Relaxed structures from a DFT study of Li in place of Zn at the 180° domain wall on (21-30) in wurtzite ZnO

They can include metastable forms and reference structures, such as a clean host or a free molecule. Learned potentials proposed many of the starting structures, and made any amorphous part.

The defect with the wall at one place (LiO108Zn107, charge -1), relaxed in r2SCAN+rVV10:
216
Lattice="10.3901 0 0 0 8.5351 0 -0.0003 3.0373 28.6637" pbc="T T T"
O 2.856 0.24 0.385
O 8.05 0.239 0.382
Zn 4.886 0.264 0.401
Zn 10.08 0.264 0.4
Zn 2.285 2.047 0.757
Zn 7.481 2.048 0.756
O 0.256 2.076 0.752
O 5.452 2.076 0.752
O 2.847 5.734 1.459
Zn 4.874 5.747 1.483
O 8.041 5.733 1.457
Zn 10.068 5.747 1.481
O 0.271 7.573 1.797
Zn 2.245 7.557 1.783
O 5.466 7.572 1.798
Zn 7.441 7.557 1.781
O 2.863 2.685 2.502
Zn 4.836 2.692 2.501
O 8.058 2.685 2.5
Zn 10.031 2.693 2.501
O 0.265 4.516 2.862
Zn 2.239 4.513 2.856
O 5.46 4.515 2.864
Zn 7.434 4.513 2.853
O 2.856 8.173 3.548
O 8.051 8.173 3.547
Zn 4.827 8.182 3.565
Zn 10.022 8.183 3.564
O 0.258 1.474 3.909
Zn 2.23 1.464 3.917
O 5.454 1.473 3.91
Zn 7.426 1.464 3.916
O 2.854 5.12 4.616
Zn 4.826 5.125 4.632
O 8.049 5.121 4.613
Zn 10.021 5.127 4.63
O 0.257 6.958 4.957
Zn 2.23 6.953 4.964
O 5.452 6.956 4.959
Zn 7.426 6.953 4.964
O 2.854 2.075 5.667
Zn 4.827 2.078 5.681
O 8.049 2.075 5.666
Zn 10.022 2.08 5.682
O 0.257 3.908 6.023
Zn 2.229 3.904 6.039
O 5.452 3.906 6.027
Zn 7.424 3.904 6.035
O 2.854 7.561 6.716
Zn 4.827 7.563 6.734
O 8.049 7.561 6.716
Zn 10.022 7.566 6.733
O 0.256 0.858 7.075
Zn 2.229 0.854 7.09
O 5.453 0.856 7.075
Zn 7.426 0.855 7.09
O 2.856 4.51 7.787
Zn 4.829 4.512 7.806
O 8.05 4.511 7.783
Zn 10.024 4.514 7.804
O 0.259 6.346 8.122
Zn 2.23 6.342 8.139
O 5.455 6.345 8.127
Zn 7.426 6.342 8.138
O 2.859 1.46 8.834
O 8.054 1.46 8.835
Zn 4.83 1.467 8.851
Zn 10.029 1.468 8.858
O 0.26 3.294 9.184
Zn 2.228 3.286 9.214
O 5.459 3.291 9.193
Zn 7.431 3.288 9.209
Zn 10.035 6.948 9.912
O 2.868 6.957 9.881
Zn 4.839 6.952 9.912
O 8.059 6.951 9.883
O 0.266 8.772 10.238
O 5.467 8.778 10.239
Zn 2.235 8.781 10.272
Zn 7.441 8.778 10.27
O 2.869 3.89 10.955
Zn 4.835 3.902 10.985
O 8.067 3.896 10.951
Zn 10.053 3.887 11.005
O 0.259 5.723 11.271
Zn 2.28 5.716 11.277
O 5.45 5.726 11.282
Zn 7.48 5.718 11.286
O 2.858 9.412 11.992
Zn 4.877 9.426 11.996
O 8.046 9.388 12.002
Zn 10.091 9.428 12.018
O 0.242 2.677 12.357
Zn 2.216 2.683 12.397
O 5.47 2.686 12.35
Zn 7.504 2.672 12.377
O 2.337 6.343 13.124
O 7.515 6.319 13.144
Zn 0.298 6.295 13.169
Zn 5.492 6.345 13.158
Zn 2.888 8.15 13.503
Zn 8.108 8.122 13.512
O 10.127 8.128 13.484
O 4.924 8.161 13.494
Li 0.349 3.287 14.219
O 2.375 3.293 14.21
Zn 5.457 3.296 14.226
O 7.472 3.293 14.226
Zn 2.897 5.098 14.524
O 4.889 5.13 14.546
Zn 8.187 5.079 14.523
O 10.119 5.088 14.538
Zn 0.329 8.803 15.223
Zn 5.541 8.784 15.237
O 7.509 8.782 15.247
O 2.311 8.767 15.253
Zn 2.9 2.079 15.58
O 4.891 2.054 15.618
Zn 8.193 2.082 15.568
O 10.122 2.061 15.594
Zn 0.34 5.702 16.256
O 2.32 5.734 16.312
Zn 5.547 5.729 16.288
O 7.513 5.728 16.293
O 10.12 7.545 16.65
Zn 2.942 7.554 16.646
Zn 8.153 7.551 16.634
O 4.918 7.556 16.657
Zn 0.341 2.675 17.305
Zn 5.549 2.674 17.347
O 2.32 2.678 17.379
O 7.516 2.677 17.355
Zn 2.943 4.506 17.69
O 4.92 4.506 17.709
Zn 8.147 4.506 17.682
O 10.116 4.507 17.717
Zn 0.351 8.167 18.386
O 2.327 8.167 18.423
Zn 5.552 8.166 18.399
O 7.524 8.166 18.412
Zn 8.155 9.998 18.742
Zn 2.95 9.996 18.758
O 4.925 9.992 18.776
O 10.124 9.996 18.771
Zn 0.358 5.119 19.448
O 2.332 5.119 19.476
Zn 5.552 5.117 19.451
O 7.524 5.119 19.466
Zn 2.955 6.947 19.81
O 4.929 6.947 19.826
Zn 8.154 6.947 19.802
O 10.126 6.95 19.825
Zn 0.36 10.606 20.51
O 2.334 10.604 20.54
Zn 5.557 10.604 20.517
O 7.529 10.603 20.526
Zn 2.958 3.899 20.864
O 4.932 3.899 20.88
Zn 8.155 3.899 20.856
O 10.127 3.902 20.881
Zn 0.362 7.56 21.568
O 2.335 7.556 21.589
Zn 5.558 7.558 21.571
O 7.531 7.556 21.581
Zn 2.96 9.384 21.93
O 4.934 9.386 21.944
Zn 8.157 9.386 21.921
O 10.129 9.389 21.942
Zn 0.363 4.511 22.627
O 2.336 4.508 22.64
Zn 5.558 4.509 22.627
O 7.531 4.508 22.633
Zn 2.961 6.336 22.983
O 4.934 6.339 22.994
Zn 8.156 6.336 22.977
O 10.128 6.341 22.993
Zn 0.361 9.997 23.693
O 2.335 9.992 23.704
Zn 5.557 9.996 23.695
O 7.531 9.992 23.697
Zn 2.961 3.287 24.032
O 4.933 3.292 24.047
Zn 8.156 3.288 24.028
O 10.127 3.294 24.048
O 7.528 6.942 24.749
Zn 0.361 6.952 24.743
Zn 5.557 6.951 24.744
O 2.333 6.942 24.753
Zn 2.96 8.768 25.098
O 4.931 8.777 25.112
Zn 8.155 8.769 25.093
O 10.126 8.778 25.111
Zn 0.353 3.902 25.807
O 2.326 3.899 25.8
Zn 5.548 3.901 25.807
O 7.521 3.899 25.796
Zn 2.951 5.723 26.161
O 4.923 5.73 26.16
Zn 8.146 5.723 26.158
O 10.118 5.731 26.159
Zn 0.345 9.393 26.878
O 2.32 9.378 26.864
Zn 5.541 9.393 26.878
O 7.516 9.377 26.861
Zn 2.913 11.203 27.18
O 4.94 11.216 27.203
Zn 8.108 11.203 27.177
O 10.134 11.217 27.202
O 2.335 6.34 27.909
O 7.53 6.339 27.907
Zn 0.306 6.368 27.904
Zn 5.501 6.368 27.904
Zn 2.901 8.152 28.262
O 4.931 8.176 28.277
Zn 8.096 8.151 28.259
O 10.126 8.176 28.276

The defect with the wall at one place (LiO108Zn107, charge -1), relaxed in r2SCAN+rVV10:
216
Lattice="10.3901 0 0 0 8.5351 0 -0.0003 3.0373 28.6637" pbc="T T T"
O 2.854 0.239 0.385
O 8.048 0.238 0.382
Zn 4.883 0.264 0.402
Zn 10.078 0.265 0.401
Zn 2.283 2.047 0.758
Zn 7.479 2.047 0.757
O 0.254 2.076 0.752
O 5.449 2.076 0.753
O 2.845 5.734 1.457
Zn 4.871 5.747 1.482
O 8.039 5.733 1.454
Zn 10.066 5.748 1.48
O 0.268 7.573 1.797
Zn 2.243 7.557 1.783
O 5.464 7.572 1.799
Zn 7.438 7.556 1.781
O 2.861 2.684 2.502
Zn 4.833 2.691 2.502
O 8.056 2.684 2.501
Zn 10.029 2.692 2.501
O 0.263 4.517 2.86
Zn 2.236 4.514 2.853
O 5.458 4.516 2.862
Zn 7.431 4.513 2.851
O 2.853 8.172 3.549
O 8.048 8.172 3.547
Zn 4.824 8.181 3.566
Zn 10.019 8.183 3.565
O 0.256 1.473 3.91
Zn 2.228 1.464 3.918
O 5.451 1.472 3.91
Zn 7.423 1.463 3.917
O 2.851 5.122 4.612
Zn 4.822 5.127 4.63
O 8.046 5.122 4.61
Zn 10.018 5.129 4.627
O 0.254 6.959 4.959
Zn 2.227 6.954 4.967
O 5.449 6.957 4.961
Zn 7.423 6.954 4.966
O 2.851 2.074 5.668
Zn 4.824 2.076 5.683
O 8.046 2.074 5.667
Zn 10.019 2.079 5.683
O 0.253 3.908 6.017
Zn 2.226 3.904 6.033
O 5.448 3.905 6.022
Zn 7.42 3.904 6.029
O 2.851 7.562 6.718
Zn 4.823 7.564 6.737
O 8.045 7.562 6.717
Zn 10.019 7.567 6.735
O 0.253 0.86 7.077
Zn 2.226 0.855 7.093
O 5.45 0.857 7.079
Zn 7.423 0.856 7.092
O 2.852 4.513 7.78
Zn 4.824 4.512 7.799
O 8.046 4.513 7.775
Zn 10.02 4.516 7.796
O 0.255 6.346 8.124
Zn 2.227 6.343 8.146
O 5.45 6.343 8.128
Zn 7.423 6.342 8.143
O 2.855 1.463 8.837
O 8.05 1.462 8.838
Zn 4.828 1.464 8.86
Zn 10.027 1.468 8.864
O 0.256 3.299 9.178
Zn 2.224 3.292 9.208
O 5.454 3.293 9.186
Zn 7.426 3.294 9.201
O 8.049 6.947 9.888
O 2.861 6.952 9.888
Zn 4.831 6.952 9.908
Zn 10.022 6.952 9.907
O 0.26 8.772 10.242
O 5.459 8.777 10.248
Zn 2.227 8.779 10.265
Zn 7.431 8.776 10.264
O 2.864 3.898 10.947
O 8.059 3.903 10.941
Zn 4.83 3.895 10.974
Zn 10.042 3.885 10.993
O 0.271 5.73 11.281
Zn 2.238 5.722 11.313
O 5.466 5.726 11.296
Zn 7.443 5.725 11.327
O 2.872 9.399 12.002
Zn 4.84 9.4 12.033
O 8.065 9.377 12.01
Zn 10.05 9.412 12.046
O 0.235 2.673 12.338
O 5.464 2.675 12.335
Zn 2.205 2.687 12.371
Zn 7.495 2.675 12.353
O 2.859 6.358 13.04
O 8.059 6.333 13.055
Zn 10.114 6.323 13.073
Zn 4.883 6.363 13.054
Zn 7.499 8.139 13.413
O 0.264 8.153 13.403
Zn 2.284 8.168 13.399
O 5.462 8.171 13.41
Li 0.354 3.288 14.2
O 2.37 3.284 14.19
Zn 5.454 3.299 14.205
O 7.472 3.281 14.209
Zn 2.85 5.081 14.545
O 10.156 5.076 14.541
Zn 8.18 5.042 14.565
O 4.904 5.117 14.557
Zn 0.3 8.81 15.263
O 2.339 8.77 15.264
Zn 5.505 8.791 15.276
O 7.525 8.785 15.267
Zn 2.899 2.077 15.567
O 4.891 2.063 15.611
Zn 8.191 2.074 15.559
O 10.122 2.071 15.59
Zn 0.341 5.703 16.25
O 2.321 5.733 16.316
Zn 5.55 5.725 16.277
O 7.518 5.723 16.298
Zn 8.153 7.55 16.629
Zn 2.943 7.554 16.641
O 4.92 7.549 16.665
O 10.121 7.542 16.656
Zn 0.345 2.683 17.303
Zn 5.553 2.68 17.342
O 2.324 2.682 17.372
O 7.519 2.68 17.35
Zn 2.951 4.505 17.695
O 4.926 4.509 17.712
Zn 8.152 4.504 17.692
O 10.12 4.511 17.72
Zn 0.356 8.168 18.393
O 2.33 8.166 18.425
Zn 5.558 8.166 18.406
O 7.528 8.163 18.414
Zn 2.952 9.997 18.75
Zn 8.157 9.997 18.735
O 4.928 9.994 18.77
O 10.128 9.998 18.765
Zn 0.363 5.12 19.451
O 2.336 5.12 19.478
Zn 5.555 5.118 19.454
O 7.527 5.119 19.471
Zn 2.958 6.948 19.812
O 4.932 6.947 19.83
Zn 8.158 6.947 19.806
O 10.129 6.95 19.828
Zn 0.362 10.607 20.506
O 2.337 10.603 20.534
Zn 5.559 10.604 20.513
O 7.532 10.602 20.522
Zn 2.961 3.897 20.865
O 4.934 3.898 20.881
Zn 8.158 3.896 20.858
O 10.13 3.901 20.882
Zn 0.364 7.561 21.572
O 2.338 7.556 21.591
Zn 5.561 7.558 21.574
O 7.533 7.556 21.584
Zn 2.962 9.386 21.927
O 4.936 9.387 21.941
Zn 8.159 9.387 21.919
O 10.131 9.39 21.94
Zn 0.365 4.511 22.628
O 2.338 4.508 22.64
Zn 5.56 4.508 22.628
O 7.533 4.507 22.634
Zn 2.963 6.335 22.984
O 4.936 6.338 22.996
Zn 8.158 6.335 22.979
O 10.13 6.34 22.995
Zn 0.362 9.997 23.692
O 2.337 9.992 23.701
Zn 5.559 9.996 23.694
O 7.532 9.992 23.695
Zn 2.963 3.287 24.033
O 4.934 3.292 24.049
Zn 8.158 3.287 24.029
O 10.129 3.293 24.048
O 7.53 6.941 24.75
Zn 0.362 6.952 24.745
Zn 5.558 6.951 24.746
O 2.334 6.941 24.754
Zn 2.961 8.768 25.096
O 4.932 8.777 25.111
Zn 8.156 8.768 25.091
O 10.127 8.778 25.11
Zn 0.354 3.902 25.808
O 2.327 3.899 25.8
Zn 5.549 3.901 25.808
O 7.522 3.898 25.797
Zn 2.952 5.723 26.162
O 4.924 5.73 26.16
Zn 8.147 5.723 26.16
O 10.119 5.731 26.16
Zn 0.346 9.394 26.877
O 2.321 9.378 26.862
Zn 5.542 9.393 26.878
O 7.516 9.377 26.859
Zn 2.913 11.202 27.18
O 4.94 11.216 27.204
Zn 8.108 11.202 27.177
O 10.135 11.217 27.203
O 2.335 6.338 27.91
O 7.53 6.338 27.907
Zn 0.306 6.368 27.904
Zn 5.501 6.368 27.905
Zn 2.901 8.151 28.26
O 4.931 8.176 28.276
Zn 8.096 8.151 28.257
O 10.125 8.176 28.275

The defect with the wall at one place (LiO108Zn107, charge -1), relaxed in r2SCAN+rVV10:
216
Lattice="10.3901 0 0 0 8.5351 0 -0.0003 3.0373 28.6637" pbc="T T T"
O 2.857 0.238 0.388
O 8.051 0.238 0.386
Zn 4.886 0.263 0.405
Zn 10.081 0.264 0.406
Zn 2.287 2.046 0.76
Zn 7.481 2.047 0.758
O 0.258 2.076 0.755
O 5.452 2.076 0.754
O 2.847 5.733 1.46
Zn 4.874 5.747 1.485
O 8.042 5.733 1.457
Zn 10.069 5.748 1.485
O 0.272 7.572 1.802
Zn 2.246 7.556 1.787
O 5.466 7.572 1.802
Zn 7.441 7.556 1.785
O 2.864 2.684 2.504
Zn 4.836 2.691 2.503
O 8.059 2.684 2.501
Zn 10.032 2.692 2.504
O 0.266 4.516 2.865
Zn 2.239 4.513 2.858
O 5.461 4.515 2.864
Zn 7.434 4.513 2.853
O 8.052 8.172 3.55
O 2.856 8.172 3.554
Zn 4.827 8.18 3.57
Zn 10.023 8.182 3.571
O 0.259 1.473 3.912
Zn 2.231 1.463 3.92
O 5.454 1.472 3.91
Zn 7.426 1.463 3.916
O 2.854 5.121 4.617
Zn 4.826 5.126 4.633
O 8.05 5.122 4.611
Zn 10.022 5.127 4.634
O 0.257 6.958 4.965
Zn 2.231 6.953 4.972
O 5.452 6.956 4.964
Zn 7.426 6.952 4.968
O 2.854 2.075 5.67
Zn 4.827 2.077 5.682
O 8.05 2.075 5.665
Zn 10.023 2.079 5.685
O 0.257 3.908 6.026
Zn 2.229 3.904 6.04
O 5.452 3.905 6.025
Zn 7.425 3.904 6.031
O 2.855 7.56 6.724
Zn 4.827 7.561 6.741
O 8.05 7.56 6.719
Zn 10.023 7.565 6.742
O 0.258 0.859 7.079
Zn 2.23 0.855 7.093
O 5.453 0.855 7.075
Zn 7.427 0.855 7.087
O 2.856 4.512 7.787
Zn 4.828 4.513 7.802
O 8.052 4.514 7.775
Zn 10.025 4.515 7.807
O 0.26 6.346 8.133
O 5.455 6.342 8.134
Zn 7.428 6.342 8.146
Zn 2.232 6.343 8.153
O 2.86 1.463 8.837
O 8.056 1.464 8.829
Zn 4.831 1.464 8.854
Zn 10.031 1.468 8.864
O 0.261 3.297 9.191
Zn 2.23 3.292 9.218
O 5.46 3.291 9.188
Zn 7.434 3.294 9.204
Zn 4.837 6.948 9.918
O 8.055 6.949 9.89
O 2.865 6.951 9.898
Zn 10.03 6.95 9.921
O 0.265 8.777 10.245
O 5.463 8.778 10.241
Zn 2.232 8.782 10.265
Zn 7.436 8.78 10.254
O 8.063 3.906 10.938
O 2.872 3.892 10.957
Zn 4.839 3.896 10.971
Zn 10.042 3.883 11.006
O 0.272 5.728 11.296
Zn 2.238 5.717 11.314
O 5.466 5.727 11.306
Zn 7.44 5.726 11.318
O 2.878 9.39 12.006
Zn 4.847 9.393 12.025
O 8.07 9.384 11.992
Zn 10.052 9.414 12.047
O 5.493 2.673 12.345
O 0.266 2.676 12.365
Zn 2.195 2.679 12.397
Zn 7.481 2.686 12.386
O 2.881 6.321 13.066
Zn 4.851 6.337 13.094
O 8.073 6.347 13.06
Zn 10.056 6.299 13.104
O 0.26 8.14 13.392
Zn 2.278 8.143 13.382
O 5.458 8.163 13.401
Zn 7.491 8.168 13.394
O 2.915 3.302 14.094
Zn 4.932 3.317 14.103
O 8.02 3.298 14.109
Li 10.036 3.306 14.103
Zn 2.212 5.067 14.435
O 0.235 5.088 14.471
O 5.487 5.13 14.472
Zn 7.54 5.094 14.467
Zn 0.296 8.805 15.244
O 2.34 8.769 15.243
Zn 5.506 8.794 15.262
O 7.526 8.787 15.258
Zn 2.885 2.053 15.597
O 4.919 2.058 15.62
Zn 8.177 2.069 15.58
O 10.149 2.055 15.611
Zn 0.281 5.711 16.29
O 2.332 5.721 16.314
Zn 5.512 5.736 16.324
O 7.535 5.744 16.334
Zn 2.93 7.537 16.62
Zn 8.146 7.566 16.631
O 4.91 7.558 16.661
O 10.116 7.55 16.657
Zn 0.342 2.677 17.314
Zn 5.559 2.68 17.337
O 2.325 2.68 17.367
O 7.524 2.679 17.358
Zn 2.944 4.509 17.686
O 4.922 4.504 17.722
Zn 8.148 4.504 17.694
O 10.117 4.505 17.735
Zn 0.359 8.173 18.395
O 2.333 8.166 18.412
Zn 5.554 8.173 18.404
O 7.524 8.172 18.42
Zn 8.16 9.999 18.748
Zn 2.956 9.994 18.751
O 4.93 9.999 18.774
O 10.129 9.998 18.781
Zn 0.367 5.121 19.464
O 2.338 5.117 19.478
Zn 5.557 5.119 19.464
O 7.527 5.118 19.48
Zn 2.957 6.949 19.803
O 4.932 6.949 19.827
Zn 8.157 6.948 19.804
O 10.13 6.952 19.827
Zn 0.366 10.607 20.518
O 2.34 10.603 20.534
Zn 5.561 10.605 20.517
O 7.533 10.605 20.532
Zn 2.963 3.897 20.867
O 4.936 3.899 20.887
Zn 8.161 3.899 20.866
O 10.132 3.902 20.89
Zn 0.366 7.561 21.572
O 2.339 7.556 21.585
Zn 5.562 7.558 21.573
O 7.535 7.556 21.585
Zn 2.965 9.384 21.928
O 4.938 9.387 21.944
Zn 8.16 9.386 21.925
O 10.133 9.389 21.947
Zn 0.368 4.511 22.636
O 2.34 4.508 22.643
Zn 5.562 4.509 22.634
O 7.535 4.508 22.642
Zn 2.964 6.337 22.982
O 4.937 6.34 22.996
Zn 8.16 6.337 22.981
O 10.133 6.341 22.997
Zn 0.365 9.997 23.699
O 2.339 9.992 23.703
Zn 5.561 9.995 23.697
O 7.534 9.992 23.7
Zn 2.966 3.287 24.036
Zn 8.161 3.287 24.034
O 4.937 3.291 24.052
O 10.131 3.293 24.054
Zn 0.365 6.952 24.747
Zn 5.56 6.951 24.747
O 2.337 6.941 24.753
O 7.532 6.942 24.752
Zn 2.964 8.768 25.098
O 4.935 8.777 25.114
Zn 8.159 8.768 25.096
O 10.13 8.777 25.116
Zn 0.357 3.901 25.814
O 2.33 3.898 25.803
Zn 5.552 3.901 25.812
O 7.525 3.898 25.801
Zn 2.954 5.723 26.163
O 4.927 5.73 26.161
Zn 8.149 5.723 26.162
O 10.122 5.731 26.162
Zn 0.349 9.393 26.882
O 2.324 9.377 26.865
Zn 5.544 9.393 26.881
O 7.519 9.377 26.863
Zn 2.916 11.201 27.183
O 4.942 11.216 27.207
Zn 8.111 11.201 27.182
O 10.138 11.216 27.208
O 2.338 6.338 27.911
O 7.532 6.338 27.909
Zn 0.309 6.368 27.907
Zn 5.503 6.368 27.906
Zn 2.903 8.151 28.263
O 4.933 8.176 28.279
Zn 8.099 8.15 28.261
O 10.129 8.176 28.28

The defect with the wall at one place (LiO108Zn107, charge -1), relaxed in r2SCAN+rVV10:
216
Lattice="10.3901 0 0 0 8.5351 0 -0.0003 3.0373 28.6637" pbc="T T T"
O 2.856 0.239 0.387
O 8.052 0.239 0.386
Zn 4.886 0.262 0.403
Zn 10.081 0.263 0.404
Zn 2.287 2.047 0.76
Zn 7.482 2.047 0.759
O 0.258 2.075 0.756
O 5.452 2.074 0.754
O 2.848 5.733 1.461
Zn 4.875 5.746 1.485
O 8.044 5.733 1.46
Zn 10.07 5.747 1.486
O 0.273 7.572 1.8
Zn 2.248 7.557 1.787
O 5.468 7.571 1.8
Zn 7.443 7.556 1.785
O 2.865 2.684 2.505
Zn 4.838 2.69 2.503
O 8.061 2.684 2.502
Zn 10.034 2.692 2.505
O 0.268 4.516 2.865
Zn 2.241 4.513 2.859
O 5.463 4.514 2.864
Zn 7.436 4.513 2.856
O 8.055 8.172 3.549
O 2.859 8.172 3.552
Zn 4.83 8.18 3.568
Zn 10.025 8.182 3.569
O 0.262 1.473 3.913
Zn 2.234 1.463 3.921
O 5.457 1.471 3.911
Zn 7.429 1.463 3.918
O 2.858 5.121 4.618
Zn 4.829 5.125 4.633
O 8.054 5.121 4.613
Zn 10.025 5.127 4.635
O 0.262 6.958 4.963
Zn 2.235 6.953 4.971
O 5.456 6.956 4.961
Zn 7.43 6.953 4.967
O 2.859 2.074 5.671
Zn 4.832 2.076 5.683
O 8.055 2.074 5.666
Zn 10.028 2.079 5.686
O 0.262 3.907 6.027
Zn 2.235 3.904 6.041
O 5.457 3.904 6.025
Zn 7.43 3.903 6.034
O 2.86 7.562 6.722
Zn 4.833 7.563 6.737
O 8.055 7.562 6.717
Zn 10.029 7.566 6.739
O 0.264 0.859 7.081
Zn 2.236 0.856 7.097
O 5.46 0.856 7.077
Zn 7.433 0.855 7.091
O 2.863 4.511 7.788
Zn 4.835 4.511 7.803
O 8.058 4.512 7.778
Zn 10.032 4.514 7.809
O 0.267 6.346 8.128
Zn 2.238 6.343 8.149
O 5.462 6.342 8.128
Zn 7.435 6.342 8.142
O 2.867 1.464 8.841
O 8.065 1.464 8.832
Zn 4.839 1.465 8.855
Zn 10.04 1.47 8.866
O 0.27 3.299 9.195
Zn 2.239 3.294 9.222
O 5.469 3.291 9.189
Zn 7.444 3.294 9.21
Zn 4.843 6.949 9.909
O 2.872 6.953 9.891
O 8.063 6.951 9.884
Zn 10.037 6.951 9.914
O 0.273 8.775 10.248
O 5.472 8.777 10.241
Zn 2.241 8.782 10.272
Zn 7.447 8.782 10.261
O 8.073 3.906 10.945
O 2.887 3.898 10.96
Zn 4.857 3.894 10.977
Zn 10.053 3.883 11.013
O 0.281 5.732 11.291
Zn 2.248 5.725 11.312
O 5.476 5.731 11.297
Zn 7.45 5.73 11.312
O 2.887 9.384 12.012
Zn 4.855 9.395 12.018
O 8.073 9.38 12.002
Zn 10.053 9.415 12.041
O 0.286 2.671 12.361
Zn 2.214 2.677 12.385
O 5.502 2.673 12.354
Zn 7.492 2.688 12.396
O 2.888 6.334 13.06
Zn 4.857 6.332 13.079
Zn 10.058 6.301 13.094
O 8.077 6.35 13.054
O 0.282 8.148 13.411
Zn 2.249 8.157 13.425
O 5.481 8.163 13.412
Zn 7.457 8.169 13.425
O 2.925 3.285 14.116
Zn 4.889 3.293 14.131
O 8.1 3.289 14.119
Li 10.043 3.286 14.132
Zn 2.224 5.077 14.418
O 5.492 5.115 14.448
Zn 7.545 5.083 14.444
O 0.25 5.088 14.452
Zn 10.086 8.829 15.149
O 2.873 8.798 15.159
Zn 4.895 8.814 15.155
O 8.048 8.782 15.173
O 0.249 2.074 15.523
Zn 2.227 2.073 15.475
O 5.493 2.07 15.527
Zn 7.548 2.092 15.498
Zn 0.273 5.716 16.269
O 2.326 5.724 16.3
Zn 5.498 5.735 16.295
O 7.523 5.726 16.317
Zn 2.886 7.529 16.648
O 4.922 7.544 16.668
Zn 8.1 7.532 16.668
O 10.121 7.539 16.668
Zn 0.282 2.682 17.343
O 2.331 2.686 17.372
Zn 5.506 2.684 17.373
O 7.53 2.683 17.392
Zn 2.929 4.503 17.672
O 4.91 4.511 17.711
Zn 8.137 4.503 17.691
O 10.105 4.513 17.726
Zn 0.345 8.171 18.388
O 2.319 8.169 18.417
Zn 5.537 8.169 18.395
O 7.509 8.167 18.429
Zn 2.936 10.002 18.738
O 4.913 9.993 18.779
Zn 8.143 9.993 18.758
O 10.113 9.994 18.783
Zn 0.359 5.126 19.457
O 2.33 5.122 19.471
Zn 5.546 5.124 19.455
O 7.516 5.122 19.478
Zn 2.95 6.949 19.808
Zn 8.15 6.945 19.816
O 4.923 6.951 19.83
O 10.121 6.954 19.831
Zn 0.359 10.608 20.521
O 2.33 10.602 20.534
Zn 5.55 10.604 20.522
O 7.521 10.602 20.541
Zn 2.953 3.899 20.857
O 4.926 3.9 20.88
Zn 8.15 3.898 20.862
O 10.123 3.904 20.883
Zn 0.359 7.562 21.575
O 2.332 7.557 21.588
Zn 5.554 7.558 21.575
O 7.526 7.557 21.591
Zn 2.956 9.386 21.928
O 4.929 9.386 21.947
Zn 8.153 9.385 21.932
O 10.126 9.39 21.948
Zn 0.36 4.511 22.63
O 2.333 4.507 22.637
Zn 5.554 4.509 22.628
O 7.527 4.507 22.64
Zn 2.958 6.335 22.981
O 4.931 6.338 22.997
Zn 8.153 6.335 22.984
O 10.126 6.34 22.998
Zn 0.36 9.997 23.7
O 2.333 9.992 23.704
Zn 5.554 9.996 23.699
O 7.528 9.992 23.706
Zn 2.959 3.288 24.032
O 4.931 3.293 24.049
Zn 8.154 3.288 24.034
O 10.126 3.294 24.051
Zn 5.555 6.95 24.747
Zn 0.36 6.951 24.748
O 2.332 6.941 24.753
O 7.527 6.941 24.755
Zn 2.958 8.767 25.098
O 4.929 8.775 25.115
Zn 8.154 8.767 25.1
O 10.125 8.777 25.116
Zn 0.353 3.901 25.811
O 2.326 3.898 25.8
Zn 5.547 3.901 25.809
O 7.52 3.898 25.801
Zn 2.95 5.723 26.163
O 4.922 5.729 26.162
Zn 8.146 5.722 26.164
O 10.118 5.73 26.163
Zn 0.345 9.393 26.882
O 2.32 9.377 26.866
Zn 5.54 9.392 26.881
O 7.515 9.377 26.866
Zn 2.912 11.202 27.182
O 4.939 11.215 27.205
Zn 8.108 11.202 27.182
O 10.135 11.216 27.206
O 2.336 6.338 27.911
O 7.53 6.339 27.911
Zn 0.306 6.367 27.908
Zn 5.5 6.367 27.907
Zn 2.901 8.151 28.264
O 4.931 8.174 28.279
Zn 8.097 8.151 28.263
O 10.127 8.175 28.28
